Relaxed surfaces of K3Sc4Te8 (C2/m)

Miller indices refer to the conventional cell with roughly a = 7.4 Å, b = 4.3 Å, c = 30.5 Å, beta = 95.6°. A slab's termination, or an adsorbate's site, needn't be the most stable one. Unless it was free, the lattice is the bulk crystal's, which may come from another functional.

A (001) slab with Sc2Te6 beyond the crystal's formula (K6Sc10Te22), relaxed in r2SCAN+rVV10:
38
Lattice="4.2717 0 0 -0.0407 7.4222 0 0 0 55.2398" pbc="T T F"
Te 2.123 5.95 8.788
Te 2.123 3.596 10.259
Sc -0.013 5.566 10.926
Te 2.16 0.179 11.319
Te -0.007 5.007 13.838
Te 2.154 1.228 14.048
Sc 2.132 3.8 15.472
Sc -0.021 7.39 15.582
Te 0.001 2.522 17.086
Te 2.119 6.167 17.198
K 2.14 1.27 19.529
K -0.015 4.934 19.581
Te 0.007 0.01 21.962
Te 2.123 3.711 21.978
Sc -0.008 2.474 23.593
Sc 2.107 6.192 23.584
Te 2.132 1.237 25.209
Te -0.024 4.953 25.203
K 0 0 27.62
K 2.116 3.711 27.62
Te 4.255 2.47 30.036
Te 2.099 6.186 30.031
Sc 4.239 4.948 31.647
Sc 2.124 1.231 31.656
Te 2.108 3.712 33.261
Te 4.224 7.412 33.278
K 4.246 2.488 35.659
K 2.091 6.152 35.711
Te 2.112 1.255 38.042
Te 4.23 4.9 38.154
Sc 4.252 0.032 39.657
Sc 2.099 3.623 39.768
Te 2.077 6.194 41.192
Te 4.238 2.415 41.402
Te 2.071 7.244 43.921
Sc 4.244 1.856 44.314
Te 2.108 3.826 44.98
Te 2.108 1.472 46.452

A (001) slab with Sc4Te10 beyond the crystal's formula (K6Sc12Te26), relaxed in r2SCAN+rVV10:
44
Lattice="4.2921 0 0 0 7.3871 0 0 0 64.8816" pbc="T T F"
Te 0 1.909 11.181
Te 2.146 7.318 11.376
Te 0 5.112 12.197
Sc 0 2.738 14.016
Sc 2.146 6.162 14.088
Te 0 0.227 15.298
Te 2.146 3.72 15.518
Te 0 2.49 18.783
Te 2.146 6.195 18.756
Sc 0 0.017 20.319
Sc 2.146 3.734 20.322
Te 2.146 1.256 21.963
Te 0 4.948 21.974
K 0 2.477 24.366
K 2.146 6.175 24.367
Te 0 0.011 26.795
Te 2.146 3.704 26.794
Sc 2.146 1.24 28.408
Sc 0 4.933 28.408
Te 0 2.468 30.029
Te 2.146 6.161 30.028
K 0 0 32.441
K 2.146 3.694 32.441
Te 2.146 1.226 34.853
Te 0 4.92 34.853
Sc 0 2.454 36.474
Sc 2.146 6.147 36.473
Te 2.146 3.683 38.087
Te 0 7.376 38.086
K 2.146 1.212 40.514
K 0 4.91 40.516
Te 0 2.439 42.908
Te 2.146 6.131 42.918
Sc 2.146 3.653 44.559
Sc 0 7.37 44.563
Te 2.146 1.192 46.125
Te 0 4.897 46.098
Te 2.146 3.667 49.363
Te 0 7.16 49.583
Sc 2.146 1.225 50.793
Sc 0 4.65 50.865
Te 0 2.275 52.685
Te 2.146 0.069 53.506
Te 0 5.478 53.7
